Relaxed structures: I4/mmm In(101) on Pm-3m TaIr3(100)

5 cells of In(101) on 3 of TaIr3(100), with [10-1] along [011]; the film is strained by −0.3% and −4.7% in the plane and +4.2% along its normal. The learned potential PET-MAD placed the film on the substrate, for up to three pairs of terminations. DFT then relaxed up to 6 Å on each side of the interface, with the rest of the substrate held and the rest of the film rigid, and the same atoms of each slab alone.

The interface (In25Ir27Ta9), relaxed in r2SCAN+rVV10:
61
Lattice="3.886 3.886 0 -7.772 3.886 0 0 0 36" pbc="T T F"
Ir -1.941 1.939 6.523
Ta -7.767 3.884 6.528
Ta -3.881 3.884 6.528
Ta 0.005 3.884 6.528
Ir -5.827 5.825 6.523
Ir -1.941 5.825 6.523
Ir 0.002 1.939 8.406
Ir -5.827 3.885 8.407
Ir -1.941 3.885 8.407
Ir 1.945 3.885 8.407
Ir -3.884 5.825 8.406
Ir 0.002 5.825 8.406
Ir -1.944 1.942 10.368
Ir 1.942 1.942 10.368
Ta -7.772 3.885 10.414
Ta -3.885 3.885 10.414
Ta 0 3.885 10.414
Ir -1.944 5.828 10.368
Ir -0.004 1.945 12.298
Ir -5.829 3.885 12.302
Ir -1.94 3.881 12.299
Ir 1.94 3.888 12.299
Ir -3.887 5.828 12.3
Ir 0.004 5.824 12.297
Ir 1.927 1.954 14.25
Ir -1.929 5.814 14.249
Ir -1.944 1.941 14.286
Ta -3.891 3.89 14.324
Ta -0.002 3.884 14.333
Ta -3.881 7.766 14.323
Ir -5.828 3.884 16.103
Ir -3.886 5.828 16.102
Ir 0.006 1.931 16.152
Ir -3.894 1.951 16.151
Ir -1.954 3.895 16.153
Ir 1.951 3.873 16.151
In 0.003 3.88 18.186
In -5.592 5.573 18.207
In -2.178 6.069 18.206
In -0.704 0.683 18.465
In -3.168 3.173 18.47
In -5.379 5.484 21.134
In -2.249 6.253 21.139
In 0.066 3.919 21.168
In -0.709 0.814 21.337
In -3.049 3.175 21.341
In -1.312 2.633 23.952
In 1.797 3.41 23.952
In -6.753 4.188 23.952
In -3.644 4.965 23.952
In -0.535 5.742 23.952
In -2.588 1.349 26.721
In 0.52 2.126 26.721
In -4.92 3.68 26.721
In -1.811 4.457 26.721
In -4.143 6.789 26.721
In -0.764 0.846 29.498
In -3.095 3.177 29.498
In 0.014 3.954 29.498
In -5.427 5.509 29.498
In -2.318 6.286 29.498

The strained slab of I4/mmm In(101) alone (In25), relaxed in r2SCAN+rVV10:
25
Lattice="3.886 3.886 0 -7.772 3.886 0 0 0 25.6" pbc="T T F"
In -2.522 1.509 7.289
In 0.585 2.284 7.283
In -4.852 3.841 7.29
In -1.743 4.619 7.291
In -4.078 6.947 7.281
In -0.733 0.928 10.018
In -3.066 3.26 10.022
In 0.044 4.038 10.021
In -5.399 5.593 10.019
In -2.291 6.369 10.02
In -1.298 2.753 12.793
In 1.811 3.53 12.793
In -6.739 4.307 12.793
In -3.63 5.085 12.793
In -0.521 5.862 12.793
In -2.575 1.468 15.562
In 0.534 2.246 15.562
In -4.906 3.8 15.562
In -1.797 4.577 15.562
In -4.129 6.909 15.562
In -0.75 0.965 18.339
In -3.081 3.297 18.339
In 0.027 4.074 18.339
In -5.413 5.629 18.339
In -2.304 6.406 18.339

The interface (In25Ir27Ta9), relaxed in r2SCAN+rVV10:
61
Lattice="3.886 3.886 0 -7.772 3.886 0 0 0 38.4" pbc="T T F"
Ir -3.883 1.944 7.653
Ir 0.003 1.944 7.653
Ir -5.825 3.883 7.653
Ir -1.939 3.883 7.653
Ir 1.947 3.883 7.653
Ir -3.883 5.83 7.653
Ta 0.001 0 9.44
Ta -3.885 3.886 9.44
Ta 0.002 3.886 9.44
Ir -1.944 1.941 9.482
Ir 1.942 1.941 9.482
Ir -1.944 5.827 9.482
Ir 0 1.941 11.454
Ir -5.829 3.886 11.454
Ir -1.943 3.886 11.454
Ir 1.943 3.886 11.454
Ir -3.886 5.827 11.454
Ir 0 5.827 11.454
Ta -3.886 3.885 13.342
Ta 0.003 3.885 13.342
Ta 3.882 3.882 13.343
Ir -1.94 1.942 13.394
Ir 1.94 1.939 13.395
Ir -1.943 5.829 13.392
Ir 0.001 1.942 15.38
Ir -5.826 3.887 15.376
Ir -1.948 3.882 15.364
Ir 1.943 3.882 15.364
Ir -3.889 5.83 15.361
Ir 0 5.819 15.363
Ta -7.752 3.902 17.196
Ta -3.892 3.879 17.189
Ta -0.014 3.872 17.194
Ir -1.958 1.93 17.297
Ir -5.809 5.845 17.317
Ir -1.949 5.818 17.276
In -4.32 2.185 19.542
In 1.895 3.983 19.467
In -3.692 5.742 19.458
In -1.588 3.339 19.612
In -6.638 4.833 19.721
In 1.882 4.05 22.395
In -3.561 5.607 22.404
In -4.325 2.514 22.457
In -1.241 3.311 22.504
In -6.663 4.841 22.577
In -2.583 1.903 25.18
In 0.526 2.68 25.18
In -4.915 4.234 25.18
In -1.806 5.012 25.18
In -4.137 7.343 25.18
In -0.751 1.395 27.949
In -3.082 3.727 27.949
In 0.027 4.504 27.949
In -5.414 6.059 27.949
In -2.305 6.836 27.949
In -4.366 2.447 30.727
In -1.257 3.224 30.727
In 1.851 4.001 30.727
In -6.698 4.779 30.727
In -3.589 5.556 30.727
